Relaxed structures: Pnna GeAsSe(001) on I-42d SiO2(110)

1 cell of GeAsSe(001) on 2 of SiO2(110), with [100] along [1-11]; the film is strained by +1.3% and −4.1% in the plane and +1.5% along its normal. The learned potential PET-MAD placed the film on the substrate, for up to three pairs of terminations. DFT then relaxed up to 6 Å on each side of the interface, with the rest of the substrate held and the rest of the film rigid, and the same atoms of each slab alone.

The strained slab of Pnna GeAsSe(001) alone (16 As, 16 Ge and 16 Se atoms), relaxed in r2SCAN+rVV10:
48
Lattice="5.025 0 0 -0.5495 10.0349 0 0 0 34.56" pbc="T T F"
Se 4.693 4.092 6.517
Se 2.707 7.224 6.515
As 2.309 1.531 6.784
As 0.066 9.783 6.785
Ge 3.699 5.658 7.979
Ge 1.113 3.165 8.177
Ge 1.262 8.148 8.177
Ge 3.975 0.64 8.388
As 2.095 4.832 9.626
As 0.279 6.481 9.626
Se 4.815 2.222 9.888
Se 2.586 9.093 9.888
Se 2.301 2.171 12.617
Se 0.079 9.12 12.617
As 4.609 4.789 12.821
As 2.805 6.496 12.831
Ge 1.471 0.626 14.154
Ge 3.631 3.151 14.308
Ge 3.78 8.143 14.31
Ge 1.191 5.642 14.45
As 4.827 1.543 15.748
As 2.601 9.764 15.746
Se 0.206 7.183 15.949
Se 2.187 4.114 15.954
Se 4.703 4.119 18.607
Se 2.724 7.185 18.596
As 2.309 1.534 18.823
As 0.088 9.746 18.811
Ge 3.707 5.652 20.106
Ge 1.275 8.133 20.249
Ge 1.119 3.15 20.254
Ge 3.984 0.612 20.405
As 2.098 4.799 21.731
As 0.289 6.497 21.737
Se 4.819 2.16 21.938
Se 2.591 9.111 21.947
Se 2.278 2.216 24.676
Se 0.087 9.088 24.675
As 4.605 4.816 24.937
As 2.792 6.496 24.939
Ge 1.459 0.635 26.18
Ge 3.605 3.163 26.387
Ge 3.788 8.153 26.391
Ge 1.183 5.657 26.574
As 4.815 1.527 27.782
As 2.576 9.781 27.788
Se 2.178 4.109 28.052
Se 0.194 7.205 28.054
